Relaxed structures from a DFT study of the reaction SiH2(g) → SiH2* (addition to dangling bonds; the Si atom bridges the two sites) at neighbouring atoms of two dimers in one row (bare Si and bare Si) on clean Si(001)-2×1

They can include metastable forms and reference structures, such as a clean host or a free molecule. Learned potentials proposed many of the starting structures, and made any amorphous part.

A slab (H36Si113), relaxed in r2SCAN+rVV10 with the first 64 atoms held:
149
Lattice="15.3748 0 0 0 15.3748 0 0 0 27.5" pbc="T T F"
H 1.922 0.789 6
H 5.766 0.789 6
H 9.609 0.789 6
H 13.453 0.789 6
H 1.922 3.055 6
H 5.766 3.055 6
H 9.609 3.055 6
H 13.453 3.055 6
H 1.922 4.633 6
H 5.766 4.633 6
H 9.609 4.633 6
H 13.453 4.633 6
H 1.922 6.899 6
H 5.766 6.899 6
H 9.609 6.899 6
H 13.453 6.899 6
H 1.922 8.476 6
H 5.766 8.476 6
H 9.609 8.476 6
H 13.453 8.476 6
H 1.922 10.742 6
H 5.766 10.742 6
H 9.609 10.742 6
H 13.453 10.742 6
H 1.922 12.32 6
H 5.766 12.32 6
H 9.609 12.32 6
H 13.453 12.32 6
H 1.922 14.586 6
H 5.766 14.586 6
H 9.609 14.586 6
H 13.453 14.586 6
Si 1.922 1.922 6.968
Si 5.766 1.922 6.968
Si 9.609 1.922 6.968
Si 13.453 1.922 6.968
Si 1.922 5.766 6.968
Si 5.766 5.766 6.968
Si 9.609 5.766 6.968
Si 13.453 5.766 6.968
Si 1.922 9.609 6.968
Si 5.766 9.609 6.968
Si 9.609 9.609 6.968
Si 13.453 9.609 6.968
Si 1.922 13.453 6.968
Si 5.766 13.453 6.968
Si 9.609 13.453 6.968
Si 13.453 13.453 6.968
Si 0 1.922 8.327
Si 3.844 1.922 8.327
Si 7.687 1.922 8.327
Si 11.531 1.922 8.327
Si 0 5.766 8.327
Si 3.844 5.766 8.327
Si 7.687 5.766 8.327
Si 11.531 5.766 8.327
Si 0 9.609 8.327
Si 3.844 9.609 8.327
Si 7.687 9.609 8.327
Si 11.531 9.609 8.327
Si 0 13.453 8.327
Si 3.844 13.453 8.327
Si 7.687 13.453 8.327
Si 11.531 13.453 8.327
Si 15.307 0 9.684
Si 3.905 3.846 9.687
Si 7.67 3.846 9.694
Si 15.344 3.844 9.692
Si 11.567 3.852 9.706
Si 3.858 7.681 9.676
Si 7.635 7.685 9.675
Si 11.575 7.673 9.665
Si 15.322 7.684 9.677
Si 3.899 11.539 9.669
Si 7.667 11.535 9.673
Si 11.608 11.543 9.666
Si 15.363 11.534 9.683
Si 3.867 15.372 9.694
Si 7.631 15.37 9.696
Si 11.528 15.367 9.703
Si 1.889 0.001 10.941
Si 1.945 3.843 10.94
Si 1.897 7.687 10.941
Si 9.611 7.653 10.9
Si 1.956 11.534 10.94
Si 9.65 11.563 10.9
Si 9.611 3.867 10.997
Si 9.565 15.347 10.997
Si 13.418 0.003 11.145
Si 5.737 7.673 11.116
Si 13.443 7.676 11.132
Si 13.486 11.537 11.133
Si 5.779 11.553 11.113
Si 5.795 3.847 11.152
Si 13.462 3.849 11.159
Si 5.748 15.365 11.163
Si 9.72 9.608 12.109
Si 1.917 1.922 12.269
Si 9.592 1.919 12.296
Si 1.913 5.764 12.267
Si 9.591 5.806 12.332
Si 1.946 9.611 12.266
Si 9.545 13.407 12.331
Si 1.916 13.455 12.269
Si 5.75 9.614 12.464
Si 13.493 9.606 12.518
Si 5.762 1.923 12.561
Si 13.439 1.92 12.566
Si 5.76 5.777 12.564
Si 13.429 5.773 12.573
Si 5.775 13.437 12.582
Si 13.452 13.453 12.55
Si 7.875 9.619 13.463
Si 11.446 9.603 13.699
Si 0.102 1.816 13.807
Si 7.78 1.823 13.829
Si 3.732 2.03 13.807
Si 11.408 2.02 13.829
Si 3.727 5.657 13.8
Si 11.387 5.74 13.836
Si 0.098 5.877 13.805
Si 0.128 9.504 13.792
Si 3.768 9.719 13.798
Si 3.733 13.343 13.801
Si 11.413 13.393 13.796
Si 0.105 13.562 13.811
Si 7.753 5.891 13.891
Si 7.774 13.427 13.914
Si 0.985 3.848 14.539
Si 2.867 7.695 14.531
Si 1.003 11.533 14.535
Si 2.857 15.372 14.543
Si 10.481 0.009 14.569
Si 8.679 3.852 14.588
Si 10.826 7.734 14.973
Si 8.43 7.92 14.991
Si 8.368 11.341 14.982
Si 10.767 11.454 14.978
Si 10.897 3.869 15.226
Si 8.271 15.349 15.247
Si 0.631 0.003 15.266
Si 3.21 3.845 15.265
Si 0.643 7.694 15.256
Si 3.229 11.529 15.262
H 11.358 7.812 16.365
H 6.127 9.592 16.377
H 11.331 11.424 16.359
Si 7.615 9.617 16.488
H 7.975 9.618 17.935

A slab (H34Si113), relaxed in r2SCAN+rVV10 with the first 64 atoms held:
147
Lattice="15.3748 0 0 0 15.3748 0 0 0 27.5" pbc="T T F"
H 1.922 0.789 6
H 5.766 0.789 6
H 9.609 0.789 6
H 13.453 0.789 6
H 1.922 3.055 6
H 5.766 3.055 6
H 9.609 3.055 6
H 13.453 3.055 6
H 1.922 4.633 6
H 5.766 4.633 6
H 9.609 4.633 6
H 13.453 4.633 6
H 1.922 6.899 6
H 5.766 6.899 6
H 9.609 6.899 6
H 13.453 6.899 6
H 1.922 8.476 6
H 5.766 8.476 6
H 9.609 8.476 6
H 13.453 8.476 6
H 1.922 10.742 6
H 5.766 10.742 6
H 9.609 10.742 6
H 13.453 10.742 6
H 1.922 12.32 6
H 5.766 12.32 6
H 9.609 12.32 6
H 13.453 12.32 6
H 1.922 14.586 6
H 5.766 14.586 6
H 9.609 14.586 6
H 13.453 14.586 6
Si 1.922 1.922 6.968
Si 5.766 1.922 6.968
Si 9.609 1.922 6.968
Si 13.453 1.922 6.968
Si 1.922 5.766 6.968
Si 5.766 5.766 6.968
Si 9.609 5.766 6.968
Si 13.453 5.766 6.968
Si 1.922 9.609 6.968
Si 5.766 9.609 6.968
Si 9.609 9.609 6.968
Si 13.453 9.609 6.968
Si 1.922 13.453 6.968
Si 5.766 13.453 6.968
Si 9.609 13.453 6.968
Si 13.453 13.453 6.968
Si 0 1.922 8.327
Si 3.844 1.922 8.327
Si 7.687 1.922 8.327
Si 11.531 1.922 8.327
Si 0 5.766 8.327
Si 3.844 5.766 8.327
Si 7.687 5.766 8.327
Si 11.531 5.766 8.327
Si 0 9.609 8.327
Si 3.844 9.609 8.327
Si 7.687 9.609 8.327
Si 11.531 9.609 8.327
Si 0 13.453 8.327
Si 3.844 13.453 8.327
Si 7.687 13.453 8.327
Si 11.531 13.453 8.327
Si 15.308 0 9.681
Si 3.904 3.845 9.687
Si 7.667 3.847 9.693
Si 15.344 3.844 9.69
Si 11.564 3.852 9.706
Si 3.858 7.68 9.675
Si 7.638 7.686 9.679
Si 11.574 7.674 9.666
Si 15.323 7.683 9.676
Si 3.9 11.54 9.668
Si 7.67 11.536 9.678
Si 11.606 11.543 9.667
Si 15.365 11.534 9.682
Si 3.867 15.372 9.695
Si 7.628 15.37 9.694
Si 11.526 15.367 9.702
Si 1.888 0.002 10.939
Si 1.944 3.843 10.94
Si 1.898 7.687 10.94
Si 9.616 7.657 10.91
Si 1.957 11.534 10.94
Si 9.653 11.569 10.911
Si 9.606 3.869 10.998
Si 9.562 15.348 10.993
Si 13.419 0.004 11.139
Si 5.736 7.671 11.115
Si 13.444 7.673 11.129
Si 13.487 11.535 11.129
Si 5.778 11.556 11.114
Si 5.793 3.845 11.153
Si 13.463 3.847 11.155
Si 5.746 15.364 11.164
Si 9.717 9.613 12.123
Si 1.913 1.922 12.268
Si 9.584 1.92 12.289
Si 1.914 5.765 12.266
Si 9.587 5.809 12.34
Si 1.947 9.61 12.265
Si 9.543 13.414 12.344
Si 1.917 13.455 12.267
Si 5.742 9.614 12.459
Si 13.505 9.603 12.511
Si 13.464 13.453 12.541
Si 5.76 1.921 12.563
Si 13.44 1.918 12.559
Si 5.758 5.774 12.563
Si 13.437 5.769 12.568
Si 5.776 13.438 12.587
Si 7.86 9.621 13.462
Si 11.472 9.597 13.706
Si 0.098 1.814 13.806
Si 7.779 1.813 13.832
Si 3.727 2.029 13.805
Si 11.404 2.009 13.81
Si 3.727 5.655 13.8
Si 11.402 5.714 13.83
Si 0.102 5.876 13.805
Si 0.131 9.498 13.793
Si 3.766 9.719 13.8
Si 3.73 13.344 13.803
Si 11.436 13.399 13.797
Si 0.108 13.562 13.808
Si 7.748 5.888 13.893
Si 7.773 13.433 13.924
Si 0.986 3.845 14.537
Si 2.867 7.693 14.532
Si 0.997 11.53 14.534
Si 2.847 15.373 14.541
Si 10.487 -0.001 14.564
Si 8.671 3.844 14.583
Si 10.805 7.715 14.904
Si 10.752 11.462 14.914
Si 8.425 7.919 14.986
Si 8.364 11.343 14.98
Si 10.89 3.849 15.213
Si 0.622 0.002 15.268
Si 3.209 3.844 15.265
Si 0.643 7.691 15.261
Si 3.221 11.529 15.26
Si 8.279 15.348 15.265
H 6.149 9.59 16.407
Si 7.64 9.615 16.497
H 8.024 9.615 17.937
